Relaxed point defects in BN (F-43m)

Each is one defect in a periodic cell, named by the atoms that it adds and removes. Nearby atoms may have rearranged, and its site needn't be the most stable one. Unless it was free, the lattice is the bulk crystal's, which may come from another functional.

Ni in place of one B atom (B63N64Ni, charge +2, atomic moments summing to 0.9 μB), loosely relaxed in r2SCAN:
128
Lattice="-7.2195 0 7.2195 0 7.2195 7.2195 -7.2195 7.2195 0" pbc="T T T"
B -1.851 1.852 0.004
B -3.608 3.61 0.007
B -5.366 5.366 0.003
B -1.84 0.015 1.832
B -3.618 1.812 1.813
B -0.011 1.844 1.834
B -5.407 3.6 1.813
B -1.808 3.618 1.812
B -7.206 5.375 1.833
B -3.6 5.409 1.811
B -5.378 7.205 1.831
N -2.706 2.708 2.708
N -4.51 4.513 2.708
N -6.317 6.317 2.701
N -8.12 8.121 2.702
B -3.609 0.013 3.612
B -5.41 1.809 3.609
B -1.808 1.81 3.614
B -7.207 3.61 3.612
B -3.61 3.609 3.609
B -0.011 3.61 3.611
B -9.023 5.414 3.62
B -5.41 5.409 3.614
B -1.807 5.411 3.611
B -7.218 7.219 3.614
B -3.609 7.206 3.612
B -5.415 9.023 3.619
N -4.51 2.707 4.514
N -6.314 4.512 4.512
N -2.707 4.511 4.512
N -8.12 6.318 4.51
N -4.512 6.314 4.51
N -9.925 8.124 4.511
N -6.317 8.12 4.51
N -8.122 9.926 4.511
B -7.214 1.844 5.386
B -3.602 1.809 5.41
B -9.026 3.622 5.418
B -5.409 3.616 5.41
B -1.808 3.602 5.408
B -10.816 5.411 5.418
B -7.217 5.417 5.416
B -3.615 5.411 5.408
B -12.597 7.226 5.387
B -9.022 7.221 5.417
B -5.416 7.218 5.416
B -1.839 7.213 5.389
B -7.22 9.022 5.417
B -3.621 9.027 5.417
B -5.411 10.817 5.416
B -7.223 12.597 5.387
N -6.317 2.711 6.318
N -8.12 4.515 6.318
N -4.51 4.513 6.314
N -9.924 6.317 6.318
N -6.316 6.317 6.316
N -2.71 6.317 6.318
N -11.728 8.121 6.317
N -8.121 8.121 6.316
N -4.514 8.122 6.318
N -9.926 9.926 6.314
N -6.317 9.925 6.317
N -8.12 11.725 6.316
B -5.378 1.84 7.196
B -7.22 3.622 7.222
B -3.608 3.61 7.198
B -9.022 5.417 7.224
B -5.415 5.419 7.219
B -1.835 5.381 7.195
B -10.818 7.217 7.222
B -7.218 7.219 7.221
B -3.619 7.222 7.222
B -9.02 9.021 7.219
B -5.416 9.023 7.224
B -7.215 10.818 7.223
N -8.122 2.713 8.121
N -9.924 4.512 8.126
N -6.316 4.517 8.121
N -11.726 6.314 8.122
N -8.12 6.317 8.123
N -4.512 6.319 8.123
N -9.923 8.12 8.122
N -6.316 8.122 8.122
N -2.712 8.126 8.123
N -11.714 9.944 8.133
N -8.12 9.925 8.122
N -4.512 9.927 8.125
N -9.939 11.717 8.13
N -6.312 11.725 8.123
N -13.423 8.238 8.227
N -8.233 13.422 8.229
B -5.416 3.625 9.025
B -7.221 5.419 9.027
B -3.622 5.416 9.024
B -9.02 7.217 9.026
B -5.417 7.223 9.026
B -10.814 9.022 9.024
B -7.215 9.021 9.026
B -9.022 10.815 9.025
N -8.123 4.515 9.93
N -9.925 6.316 9.93
N -6.316 6.319 9.93
N -11.715 8.129 9.939
N -8.12 8.121 9.929
N -4.512 8.123 9.931
N -13.527 9.944 9.941
N -9.926 9.926 9.928
N -6.316 9.926 9.93
N -11.731 11.733 9.927
N -8.129 11.715 9.94
N -9.941 13.528 9.94
B -5.415 5.413 10.822
B -7.218 7.22 10.828
B -9.024 9.024 10.822
B -10.829 10.829 10.829
N -8.118 6.32 11.741
N -9.941 8.13 11.72
N -6.318 8.121 11.741
N -11.731 9.926 11.729
N -8.13 9.943 11.718
N -13.529 11.715 11.719
N -9.926 11.731 11.73
N -11.715 13.527 11.719
N -8.25 8.255 13.447
N -13.406 13.404 13.447
N -9.949 9.949 13.533
N -11.708 11.707 13.534
Ni -7.217 7.221 14.426

Ni in place of one B atom (B139N140Ni, charge +1, atomic moments summing to 1.8 μB), loosely relaxed in r2SCAN:
280
Lattice="0 -10.8292 -7.2195 10.8292 7.2195 0 7.2195 0 10.8292" pbc="T T T"
N 2.722 -8.103 -6.311
N 0.992 -9.797 -6.182
N 9.835 -4.64 -6.179
B 3.618 -9.021 -5.409
B 1.808 -7.205 -5.408
B 5.415 -7.22 -5.415
B 7.212 -5.42 -5.409
B 9.004 -3.609 -5.376
B 10.825 -1.758 -5.367
N 2.722 -9.921 -4.491
N 0.904 -8.091 -4.482
N 4.514 -8.121 -4.51
N 2.711 -6.312 -4.511
N 6.315 -6.319 -4.509
N 4.516 -4.511 -4.514
N 8.107 -4.518 -4.49
N 6.32 -2.706 -4.512
N 9.927 -2.703 -4.501
B 1.807 -9.016 -3.594
B 3.611 -7.218 -3.609
B 7.219 -7.222 -3.606
B 1.805 -5.414 -3.61
B 5.414 -5.414 -3.609
B 9.022 -5.423 -3.592
B 3.614 -3.611 -3.613
B 7.212 -3.605 -3.598
B 10.828 -3.61 -3.597
B 9.019 -1.798 -3.599
B 10.824 0.017 -3.592
N 2.708 -8.118 -2.701
N 6.317 -8.123 -2.706
N 4.513 -6.317 -2.708
N 8.121 -6.32 -2.701
N 2.711 -4.516 -2.71
N 6.315 -4.51 -2.704
N 9.927 -4.513 -2.702
N 4.516 -2.709 -2.71
N 8.12 -2.704 -2.702
N 11.731 -2.705 -2.703
N 6.316 -0.901 -2.706
N 9.924 -0.898 -2.701
N 8.119 0.902 -2.706
N 11.731 0.911 -2.699
B 3.609 -9.024 -1.804
B 5.416 -7.217 -1.808
B 3.612 -5.416 -1.805
B 7.22 -5.41 -1.803
B 10.83 -5.417 -1.798
B 1.809 -3.625 -1.813
B 5.416 -3.609 -1.802
B 9.024 -3.607 -1.799
B 12.632 -3.612 -1.802
B 3.62 -1.811 -1.81
B 7.218 -1.802 -1.8
B 10.826 -1.802 -1.799
B 5.414 0 -1.804
B 9.021 0.002 -1.8
B 12.632 0.004 -1.799
B 7.216 1.802 -1.805
B 10.826 1.806 -1.801
N 1.001 -1.038 -1.034
N 4.51 -8.118 -0.906
N 8.123 -8.121 -0.904
N 2.707 -6.315 -0.901
N 6.318 -6.31 -0.908
N 9.928 -6.318 -0.9
N 4.515 -4.514 -0.902
N 8.123 -4.509 -0.901
N 11.732 -4.513 -0.9
N 2.724 -2.729 -0.908
N 6.316 -2.705 -0.9
N 9.927 -2.706 -0.9
N 13.533 -2.707 -0.905
N 4.508 -0.903 -0.902
N 8.12 -0.901 -0.899
N 11.73 -0.9 -0.9
N 6.314 0.901 -0.901
N 9.925 0.904 -0.899
N 8.118 2.704 -0.902
N 11.732 2.707 -0.901
N 9.927 4.504 -0.904
B 5.411 -9.016 -0.015
B 3.608 -7.216 0
B 7.222 -7.204 -0.014
B 5.417 -5.411 -0.001
B 9.027 -5.411 0.001
B 12.634 -5.416 0.001
B 3.618 -3.619 0.003
B 7.22 -3.607 0.002
B 10.83 -3.609 0.002
B 14.43 -3.613 -0.01
B 1.827 -1.842 -0.004
B 5.414 -1.805 0.002
B 9.023 -1.804 0.003
B 12.631 -1.804 0
Ni 0.001 -0.002 -0.001
B 3.608 -0.001 0.001
B 7.217 -0.001 0.002
B 10.827 0.001 0.003
B 5.412 1.801 -0.001
B 9.021 1.801 0.002
B 12.633 1.803 0.003
B 7.209 3.596 -0.002
B 10.828 3.599 0.003
B 9.002 5.377 0
N 6.314 -8.092 0.873
N 4.51 -6.311 0.9
N 8.124 -6.312 0.9
N 11.733 -6.318 0.903
N 2.707 -4.513 0.905
N 6.317 -4.51 0.903
N 9.929 -4.51 0.903
N 13.538 -4.513 0.902
N 4.51 -2.707 0.904
N 8.121 -2.706 0.904
N 11.733 -2.707 0.903
N 15.326 -2.701 0.882
N 2.697 -0.901 0.901
N 6.314 -0.902 0.904
N 9.927 -0.902 0.904
N 13.533 -0.899 0.901
N 4.507 0.901 0.904
N 8.12 0.901 0.905
N 11.73 0.903 0.904
N 6.312 2.701 0.904
N 9.925 2.704 0.906
N 8.107 4.491 0.91
N 11.729 4.504 0.907
B 7.219 -8.977 1.759
B 5.41 -7.202 1.797
B 9.03 -7.21 1.799
B 7.221 -5.409 1.803
B 10.832 -5.411 1.803
B 5.415 -3.608 1.807
B 9.025 -3.608 1.805
B 12.635 -3.609 1.804
B 16.223 -3.608 1.769
B 3.609 -1.808 1.809
B 7.219 -1.805 1.806
B 10.829 -1.805 1.806
B 14.43 -1.798 1.8
B 1.824 -0.002 1.843
B 5.413 -0.003 1.807
B 9.023 -0.002 1.807
B 12.631 0.002 1.806
B 7.217 1.799 1.807
B 10.828 1.801 1.809
B 14.437 1.808 1.807
B 9.02 3.593 1.816
B 12.636 3.602 1.812
B 10.83 5.368 1.854
N 6.222 -9.791 2.579
N 8.121 -8.113 2.704
N 6.316 -6.313 2.706
N 9.93 -6.314 2.706
N 4.51 -4.51 2.708
N 8.122 -4.511 2.707
N 11.735 -4.511 2.706
N 15.352 -4.51 2.71
N 6.316 -2.707 2.708
N 9.928 -2.707 2.707
N 13.541 -2.706 2.706
N 4.51 -0.904 2.71
N 8.121 -0.903 2.708
N 11.733 -0.902 2.708
N 15.325 -0.88 2.702
N 6.314 0.9 2.709
N 9.926 0.9 2.71
N 13.532 0.907 2.709
N 8.119 2.7 2.713
N 11.731 2.704 2.713
N 9.925 4.481 2.739
N 13.535 4.511 2.71
N 11.731 6.313 2.719
B 9.046 -8.988 3.607
B 7.219 -7.208 3.609
B 10.84 -7.207 3.605
B 5.412 -5.41 3.61
B 9.026 -5.411 3.607
B 12.638 -5.412 3.607
B 7.219 -3.609 3.609
B 10.831 -3.609 3.607
B 14.441 -3.608 3.61
B 5.415 -1.807 3.611
B 9.024 -1.806 3.608
B 12.635 -1.804 3.609
B 16.222 -1.766 3.606
B 3.618 -0.005 3.623
B 7.219 -0.003 3.61
B 10.83 -0.001 3.611
B 14.43 0.013 3.612
B 5.417 1.803 3.612
B 9.025 1.798 3.615
B 12.633 1.805 3.614
B 10.832 3.592 3.629
B 14.439 3.609 3.613
B 12.637 5.408 3.622
N 8.123 -6.316 4.511
N 11.738 -6.313 4.512
N 6.315 -4.512 4.511
N 9.929 -4.512 4.509
N 13.542 -4.512 4.512
N 4.51 -2.708 4.513
N 8.122 -2.709 4.51
N 11.735 -2.707 4.51
N 15.351 -2.709 4.51
N 6.316 -0.905 4.513
N 9.928 -0.904 4.511
N 13.539 -0.901 4.511
N 17.147 -0.892 4.516
N 4.515 0.902 4.517
N 8.121 0.899 4.514
N 11.733 0.901 4.514
N 15.339 0.907 4.514
N 9.927 2.698 4.522
N 13.536 2.708 4.516
N 11.733 4.508 4.52
N 13.537 6.315 4.517
B 7.217 -5.415 5.412
B 10.832 -5.411 5.413
B 5.412 -3.611 5.412
B 9.025 -3.612 5.408
B 12.636 -3.608 5.413
B 7.219 -1.809 5.411
B 10.833 -1.806 5.409
B 14.439 -1.801 5.417
B 5.416 -0.003 5.415
B 9.026 -0.003 5.412
B 12.637 0.001 5.414
B 16.239 0.01 5.42
B 7.221 1.804 5.413
B 10.832 1.8 5.419
B 14.438 1.808 5.417
B 9.027 3.607 5.419
B 12.635 3.607 5.42
B 14.439 5.411 5.417
N 8.122 -4.52 6.309
N 6.315 -2.712 6.313
N 9.931 -2.712 6.31
N 8.123 -0.906 6.314
N 11.737 -0.903 6.313
N 15.342 -0.9 6.319
N 6.317 0.903 6.316
N 9.929 0.9 6.317
N 13.537 0.903 6.318
N 17.143 0.906 6.32
N 11.733 2.705 6.32
N 15.34 2.708 6.319
N 13.537 4.511 6.32
N 15.34 6.315 6.316
B 7.217 -3.626 7.203
B 9.029 -1.815 7.202
B 12.637 -1.803 7.218
B 7.221 -0.002 7.21
B 10.839 0 7.209
B 14.437 0.002 7.222
B 9.029 1.808 7.213
B 12.635 1.805 7.221
B 16.239 1.805 7.221
B 10.832 3.61 7.22
B 14.438 3.608 7.22
B 16.24 5.408 7.211
N 8.124 -2.738 8.091
N 6.319 -0.906 8.114
N 9.944 -0.91 8.1
N 8.12 0.903 8.114
N 11.731 0.902 8.122
N 9.927 2.707 8.122
N 13.536 2.707 8.123
N 17.143 2.704 8.12
N 15.342 4.511 8.122
B 7.221 -1.853 8.978
B 9.047 -0.006 8.988
B 10.831 1.807 9.021
B 12.634 3.609 9.022
B 16.239 3.6 9.021
B 14.439 5.411 9.021
N 9.917 0.9 9.93
N 11.731 2.707 9.927
N 13.538 4.511 9.926

Ni in place of one B atom (B139N140Ni, atomic moments summing to 2.6 μB), loosely relaxed in r2SCAN:
280
Lattice="0 -10.8292 -7.2195 10.8292 7.2195 0 7.2195 0 10.8292" pbc="T T T"
N 2.735 -8.095 -6.312
N 1.03 -9.8 -6.189
N 9.799 -4.639 -6.189
B 3.622 -9.019 -5.407
B 1.811 -7.207 -5.409
B 5.415 -7.22 -5.412
B 7.208 -5.421 -5.408
B 8.995 -3.624 -5.384
B 10.844 -1.775 -5.385
N 2.734 -9.923 -4.484
N 0.907 -8.094 -4.485
N 4.517 -8.12 -4.507
N 2.712 -6.312 -4.51
N 6.313 -6.321 -4.507
N 4.515 -4.512 -4.514
N 8.095 -4.516 -4.485
N 6.317 -2.706 -4.512
N 9.928 -2.708 -4.509
B 1.81 -9.018 -3.597
B 3.612 -7.217 -3.607
B 7.218 -7.223 -3.605
B 1.807 -5.414 -3.61
B 5.413 -5.415 -3.608
B 9.018 -5.42 -3.596
B 3.614 -3.612 -3.613
B 7.209 -3.61 -3.598
B 10.828 -3.609 -3.608
B 5.419 -1.804 -3.612
B 9.024 -1.804 -3.608
B 10.829 0.012 -3.598
N 2.709 -8.117 -2.702
N 6.318 -8.124 -2.704
N 4.513 -6.316 -2.706
N 8.119 -6.321 -2.701
N 2.712 -4.516 -2.711
N 6.312 -4.512 -2.701
N 9.926 -4.512 -2.704
N 4.518 -2.71 -2.711
N 8.12 -2.705 -2.704
N 11.73 -2.706 -2.705
N 6.319 -0.902 -2.708
N 9.925 -0.9 -2.704
N 8.121 0.902 -2.708
N 11.732 0.91 -2.701
B 3.609 -9.022 -1.804
B 5.415 -7.218 -1.806
B 3.611 -5.416 -1.805
B 7.219 -5.413 -1.803
B 10.828 -5.416 -1.803
B 1.811 -3.621 -1.81
B 5.416 -3.61 -1.803
B 9.023 -3.609 -1.804
B 12.632 -3.609 -1.806
B 3.623 -1.811 -1.81
B 7.22 -1.804 -1.803
B 10.827 -1.803 -1.804
B 5.416 -0.001 -1.806
B 9.023 0.002 -1.803
B 12.633 0.004 -1.802
B 7.219 1.803 -1.805
B 10.828 1.807 -1.803
N 1.03 -1.029 -1.029
N 4.508 -8.117 -0.906
N 8.123 -8.122 -0.902
N 2.705 -6.314 -0.902
N 6.317 -6.311 -0.907
N 9.927 -6.318 -0.9
N 4.518 -4.517 -0.903
N 8.122 -4.51 -0.901
N 11.729 -4.512 -0.903
N 2.734 -2.734 -0.906
N 6.318 -2.707 -0.9
N 9.926 -2.707 -0.902
N 13.529 -2.705 -0.908
N 4.515 -0.903 -0.902
N 8.121 -0.902 -0.901
N 11.729 -0.9 -0.902
N 6.316 0.9 -0.902
N 9.925 0.904 -0.9
N 8.119 2.704 -0.903
N 11.731 2.707 -0.901
N 9.927 4.51 -0.901
B 5.409 -9.018 -0.011
B 3.606 -7.215 -0.001
B 7.219 -7.208 -0.01
B 5.417 -5.413 0
B 9.026 -5.413 0
B 12.632 -5.415 -0.001
B 3.621 -3.62 0
B 7.221 -3.609 0.001
B 10.829 -3.609 0
B 14.427 -3.609 -0.011
B 1.835 -1.834 -0.015
B 5.416 -1.806 0.001
B 9.024 -1.805 0
B 12.629 -1.803 -0.002
Ni 0.001 0 0.001
B 3.611 -0.001 0.001
B 7.219 -0.001 0.001
B 10.827 0.001 0.001
B 5.413 1.802 0.001
B 9.022 1.804 0.001
B 12.633 1.807 0.002
B 7.208 3.597 0.001
B 10.829 3.61 0.001
B 8.995 5.385 0.016
N 6.312 -8.095 0.876
N 4.508 -6.311 0.9
N 8.124 -6.314 0.901
N 11.731 -6.318 0.902
N 2.707 -4.512 0.904
N 6.319 -4.511 0.903
N 9.927 -4.511 0.902
N 13.533 -4.513 0.9
N 4.515 -2.709 0.905
N 8.123 -2.707 0.903
N 11.73 -2.706 0.902
N 15.314 -2.702 0.876
N 2.711 -0.902 0.902
N 6.317 -0.903 0.903
N 9.925 -0.902 0.903
N 13.529 -0.897 0.899
N 4.514 0.901 0.904
N 8.121 0.901 0.904
N 11.728 0.905 0.902
N 6.311 2.7 0.905
N 9.925 2.705 0.904
N 8.095 4.485 0.908
N 11.73 4.51 0.902
B 7.205 -8.994 1.776
B 5.409 -7.206 1.799
B 9.025 -7.218 1.805
B 3.608 -5.411 1.806
B 7.22 -5.413 1.804
B 10.831 -5.413 1.804
B 5.416 -3.61 1.806
B 9.025 -3.61 1.805
B 12.633 -3.609 1.803
B 16.214 -3.594 1.775
B 3.611 -1.805 1.806
B 7.22 -1.805 1.806
B 10.828 -1.804 1.804
B 14.425 -1.798 1.798
B 1.834 0.015 1.836
B 5.415 -0.002 1.807
B 9.024 -0.001 1.806
B 12.629 0.004 1.804
B 7.217 1.8 1.808
B 10.827 1.805 1.807
B 9.017 3.596 1.813
B 12.633 3.61 1.806
B 10.813 5.385 1.836
N 6.19 -9.8 2.581
N 8.121 -8.119 2.708
N 6.317 -6.314 2.707
N 9.929 -6.314 2.705
N 4.511 -4.51 2.708
N 8.123 -4.512 2.707
N 11.733 -4.51 2.706
N 15.339 -4.511 2.708
N 6.318 -2.708 2.708
N 9.927 -2.707 2.706
N 13.534 -2.706 2.706
N 4.515 -0.905 2.711
N 8.122 -0.904 2.708
N 11.73 -0.901 2.706
N 15.314 -0.874 2.702
N 6.317 0.9 2.71
N 9.926 0.901 2.709
N 13.529 0.91 2.706
N 8.118 2.7 2.713
N 11.731 2.706 2.71
N 9.921 4.485 2.736
N 13.535 4.514 2.708
N 11.73 6.318 2.711
B 9.055 -8.995 3.625
B 7.22 -7.218 3.609
B 10.842 -7.208 3.609
B 5.413 -5.413 3.609
B 9.026 -5.414 3.608
B 12.637 -5.413 3.609
B 7.22 -3.61 3.609
B 10.83 -3.609 3.608
B 14.438 -3.609 3.609
B 5.416 -1.806 3.612
B 9.025 -1.806 3.609
B 12.634 -1.803 3.608
B 16.214 -1.774 3.594
B 3.621 -0.001 3.623
B 7.22 -0.002 3.611
B 10.829 0 3.61
B 14.427 0.013 3.609
B 5.418 1.804 3.614
B 9.023 1.8 3.614
B 12.632 1.807 3.611
B 10.828 3.598 3.623
B 14.437 3.611 3.61
B 12.633 5.414 3.612
N 8.123 -6.316 4.511
N 11.739 -6.311 4.513
N 6.317 -4.513 4.51
N 9.929 -4.512 4.51
N 13.536 -4.512 4.512
N 4.511 -2.708 4.512
N 8.123 -2.708 4.511
N 11.734 -2.708 4.509
N 15.339 -2.708 4.51
N 6.319 -0.904 4.514
N 9.928 -0.904 4.511
N 13.535 -0.9 4.511
N 17.147 -0.899 4.511
N 4.518 0.903 4.519
N 8.122 0.899 4.515
N 11.732 0.902 4.512
N 15.339 0.907 4.513
N 9.926 2.7 4.52
N 13.536 2.71 4.513
N 11.732 4.51 4.517
N 13.537 6.315 4.515
B 7.22 -5.416 5.412
B 10.833 -5.412 5.414
B 5.414 -3.611 5.413
B 9.027 -3.612 5.41
B 12.636 -3.608 5.414
B 7.22 -1.807 5.414
B 10.833 -1.806 5.41
B 14.439 -1.804 5.413
B 5.416 -0.001 5.418
B 9.026 -0.002 5.415
B 12.636 0.001 5.413
B 16.244 0.002 5.414
B 7.221 1.804 5.417
B 10.83 1.803 5.417
B 14.439 1.808 5.415
B 9.025 3.608 5.419
B 12.634 3.609 5.418
B 14.438 5.413 5.416
N 8.124 -4.518 6.31
N 6.316 -2.71 6.314
N 9.932 -2.711 6.31
N 8.123 -0.905 6.315
N 11.738 -0.904 6.31
N 15.343 -0.903 6.316
N 6.318 0.902 6.317
N 9.929 0.902 6.316
N 13.539 0.903 6.316
N 17.145 0.905 6.318
N 11.732 2.707 6.32
N 15.341 2.709 6.317
N 13.537 4.511 6.319
N 15.34 6.315 6.316
B 7.22 -3.621 7.208
B 9.032 -1.812 7.206
B 7.22 -0.001 7.219
B 10.842 -0.001 7.208
B 14.441 0 7.218
B 9.025 1.803 7.22
B 12.637 1.805 7.219
B 16.242 1.806 7.219
B 10.829 3.608 7.221
B 14.44 3.611 7.221
B 16.244 5.414 7.219
N 8.127 -2.734 8.095
N 6.318 -0.902 8.12
N 9.955 -0.908 8.095
N 8.121 0.9 8.12
N 11.736 0.903 8.12
N 9.927 2.706 8.124
N 13.538 2.707 8.122
N 17.145 2.706 8.12
N 15.342 4.514 8.123
B 7.235 -1.835 8.995
B 9.055 -0.016 8.995
B 10.832 1.804 9.024
B 12.635 3.609 9.023
B 16.243 3.608 9.025
B 14.437 5.415 9.024
N 9.93 0.901 9.928
N 11.734 2.708 9.925
N 13.535 4.511 9.925

Co in place of one B atom (B139CoN140, charge +2), relaxed in r2SCAN:
280
Lattice="0 -10.8292 -7.2195 10.8292 7.2195 0 7.2195 0 10.8292" pbc="T T T"
N 2.723 -8.106 -6.312
N 1.001 -9.827 -6.215
N 9.829 -4.607 -6.22
B 3.624 -9.021 -5.41
B 1.809 -7.205 -5.41
B 5.415 -7.219 -5.415
B 7.206 -5.418 -5.41
B 8.981 -3.59 -5.371
B 10.811 -1.761 -5.37
N 2.723 -9.923 -4.496
N 0.907 -8.106 -4.496
N 4.515 -8.121 -4.51
N 2.709 -6.314 -4.51
N 6.315 -6.318 -4.51
N 4.513 -4.511 -4.512
N 8.108 -4.516 -4.497
N 6.315 -2.706 -4.51
N 9.925 -2.705 -4.507
B 1.809 -9.021 -3.594
B 3.611 -7.219 -3.608
B 7.22 -7.221 -3.608
B 1.804 -5.414 -3.609
B 5.412 -5.413 -3.608
B 9.021 -5.418 -3.595
B 3.611 -3.609 -3.611
B 7.207 -3.602 -3.595
B 10.828 -3.61 -3.595
B 5.415 -1.801 -3.608
B 9.015 -1.795 -3.595
B 10.822 0.013 -3.595
N 2.708 -8.121 -2.704
N 6.318 -8.122 -2.706
N 4.512 -6.318 -2.707
N 8.122 -6.317 -2.704
N 2.71 -4.515 -2.708
N 6.315 -4.511 -2.705
N 9.927 -4.512 -2.706
N 4.515 -2.708 -2.707
N 8.12 -2.705 -2.704
N 11.731 -2.707 -2.707
N 6.316 -0.902 -2.705
N 9.925 -0.9 -2.704
N 8.12 0.902 -2.706
N 11.732 0.906 -2.703
B 3.61 -9.026 -1.803
B 5.416 -7.218 -1.807
B 3.612 -5.418 -1.803
B 7.22 -5.411 -1.802
B 10.831 -5.416 -1.8
B 1.809 -3.624 -1.808
B 5.416 -3.609 -1.8
B 9.023 -3.607 -1.799
B 12.632 -3.613 -1.802
B 3.625 -1.809 -1.808
B 7.219 -1.802 -1.799
B 10.826 -1.803 -1.798
B 5.419 0.002 -1.805
B 9.021 0.002 -1.8
B 12.633 0.001 -1.8
B 7.217 1.802 -1.806
B 10.825 1.803 -1.802
N 1.002 -1.003 -1.003
N 4.512 -8.12 -0.904
N 8.124 -8.12 -0.904
N 2.708 -6.317 -0.901
N 6.318 -6.315 -0.904
N 9.928 -6.316 -0.902
N 4.515 -4.515 -0.901
N 8.123 -4.511 -0.902
N 11.731 -4.512 -0.903
N 2.723 -2.723 -0.906
N 6.317 -2.706 -0.9
N 9.927 -2.707 -0.901
N 13.533 -2.707 -0.905
N 4.513 -0.903 -0.902
N 8.121 -0.901 -0.9
N 11.731 -0.902 -0.901
N 6.316 0.902 -0.902
N 9.926 0.903 -0.901
N 8.119 2.705 -0.903
N 11.732 2.708 -0.901
N 9.925 4.508 -0.904
B 5.411 -9.021 -0.013
B 3.609 -7.218 0.001
B 7.227 -7.207 -0.011
B 5.419 -5.413 0.001
B 9.028 -5.41 0
B 12.631 -5.417 -0.002
B 3.623 -3.622 0.008
B 7.221 -3.608 0.002
B 10.829 -3.609 0.002
B 14.426 -3.616 -0.012
B 1.848 -1.848 0.018
B 5.42 -1.806 0.004
B 9.024 -1.804 0.003
B 12.629 -1.805 0.001
Co 0.005 -0.001 0.002
B 3.623 -0.001 0
B 7.22 -0.001 0.002
B 10.827 -0.001 0.002
B 5.417 1.803 -0.002
B 9.022 1.8 0.001
B 12.635 1.8 0.004
B 7.207 3.596 -0.006
B 10.828 3.596 0.002
B 8.981 5.373 -0.018
N 6.313 -8.108 0.889
N 4.512 -6.315 0.903
N 8.124 -6.314 0.901
N 11.732 -6.317 0.902
N 2.709 -4.514 0.905
N 6.319 -4.512 0.904
N 9.928 -4.511 0.902
N 13.534 -4.514 0.9
N 4.515 -2.71 0.905
N 8.122 -2.707 0.903
N 11.732 -2.707 0.903
N 15.327 -2.704 0.889
N 2.712 -0.904 0.905
N 6.317 -0.902 0.904
N 9.927 -0.902 0.903
N 13.534 -0.901 0.902
N 4.512 0.902 0.904
N 8.122 0.902 0.904
N 11.731 0.903 0.904
N 6.314 2.704 0.903
N 9.926 2.707 0.904
N 8.107 4.498 0.907
N 11.734 4.508 0.905
B 7.237 -8.982 1.764
B 5.411 -7.205 1.803
B 9.034 -7.206 1.796
B 7.222 -5.409 1.804
B 10.831 -5.41 1.802
B 5.42 -3.611 1.809
B 9.025 -3.608 1.805
B 12.629 -3.61 1.803
B 16.201 -3.628 1.763
B 3.624 -1.815 1.815
B 7.222 -1.806 1.806
B 10.827 -1.804 1.806
B 14.424 -1.801 1.802
B 1.848 -0.018 1.849
B 5.42 -0.003 1.807
B 9.025 -0.002 1.806
B 12.63 0.001 1.807
B 7.22 1.8 1.805
B 10.83 1.8 1.808
B 14.44 1.805 1.809
B 9.02 3.595 1.81
B 12.643 3.597 1.816
B 10.847 5.372 1.849
N 6.22 -9.832 2.613
N 8.124 -8.118 2.707
N 6.317 -6.316 2.708
N 9.929 -6.314 2.706
N 4.513 -4.513 2.709
N 8.123 -4.512 2.708
N 11.733 -4.512 2.707
N 15.337 -4.514 2.706
N 6.319 -2.708 2.709
N 9.927 -2.707 2.708
N 13.536 -2.707 2.707
N 4.515 -0.904 2.711
N 8.122 -0.902 2.708
N 11.731 -0.902 2.708
N 15.327 -0.888 2.705
N 6.317 0.901 2.708
N 9.927 0.902 2.708
N 13.534 0.905 2.709
N 8.121 2.704 2.71
N 11.733 2.706 2.71
N 9.923 4.498 2.722
N 13.539 4.51 2.71
N 11.733 6.315 2.712
B 9.067 -8.981 3.593
B 7.219 -7.206 3.61
B 10.842 -7.206 3.603
B 5.413 -5.411 3.612
B 9.026 -5.409 3.607
B 12.632 -5.412 3.607
B 7.221 -3.609 3.61
B 10.828 -3.608 3.608
B 14.425 -3.608 3.61
B 5.419 -1.809 3.612
B 9.025 -1.805 3.608
B 12.629 -1.802 3.611
B 16.2 -1.762 3.629
B 3.624 -0.007 3.624
B 7.221 -0.002 3.609
B 10.829 0 3.61
B 14.426 0.014 3.617
B 5.419 1.803 3.611
B 9.026 1.801 3.611
B 12.634 1.804 3.614
B 10.835 3.597 3.624
B 14.443 3.606 3.615
B 12.643 5.405 3.623
N 8.123 -6.317 4.513
N 11.735 -6.313 4.513
N 6.317 -4.513 4.513
N 9.927 -4.512 4.512
N 13.537 -4.511 4.513
N 4.512 -2.709 4.513
N 8.122 -2.707 4.513
N 11.732 -2.707 4.512
N 15.337 -2.705 4.515
N 6.318 -0.904 4.514
N 9.927 -0.902 4.513
N 13.535 -0.9 4.514
N 17.144 -0.898 4.515
N 4.516 0.902 4.517
N 8.122 0.902 4.513
N 11.732 0.903 4.513
N 15.339 0.905 4.515
N 9.928 2.704 4.515
N 13.536 2.707 4.514
N 11.733 4.51 4.515
N 13.538 6.315 4.515
B 7.216 -5.413 5.413
B 10.83 -5.41 5.413
B 5.412 -3.612 5.412
B 9.024 -3.61 5.41
B 12.63 -3.607 5.416
B 7.22 -1.808 5.41
B 10.83 -1.803 5.411
B 14.426 -1.794 5.424
B 5.417 -0.004 5.414
B 9.027 0 5.41
B 12.633 0.004 5.415
B 16.234 0.013 5.424
B 7.223 1.805 5.411
B 10.833 1.805 5.415
B 14.436 1.808 5.417
B 9.028 3.61 5.416
B 12.636 3.608 5.418
B 14.439 5.409 5.415
N 8.122 -4.516 6.314
N 6.316 -2.711 6.315
N 9.929 -2.709 6.314
N 8.123 -0.903 6.317
N 11.734 -0.902 6.315
N 15.339 -0.9 6.32
N 6.318 0.903 6.319
N 9.929 0.903 6.316
N 13.537 0.904 6.318
N 17.144 0.904 6.32
N 11.733 2.707 6.318
N 15.34 2.707 6.318
N 13.536 4.511 6.318
N 15.34 6.315 6.316
B 7.213 -3.623 7.207
B 9.029 -1.81 7.205
B 7.221 -0.001 7.207
B 10.842 0.006 7.208
B 14.435 0.004 7.224
B 9.035 1.814 7.207
B 12.637 1.807 7.218
B 16.238 1.805 7.22
B 10.833 3.614 7.216
B 14.435 3.606 7.217
B 16.235 5.404 7.207
N 8.126 -2.723 8.107
N 6.315 -0.905 8.118
N 9.943 -0.907 8.108
N 8.124 0.904 8.119
N 11.734 0.904 8.121
N 9.929 2.709 8.12
N 13.536 2.707 8.122
N 17.144 2.705 8.121
N 15.339 4.51 8.121
B 7.202 -1.848 8.981
B 9.067 0.017 8.983
B 10.842 1.814 9.015
B 12.634 3.61 9.019
B 16.234 3.597 9.017
B 14.426 5.406 9.015
N 9.931 0.904 9.926
N 11.733 2.709 9.925
N 13.535 4.511 9.925
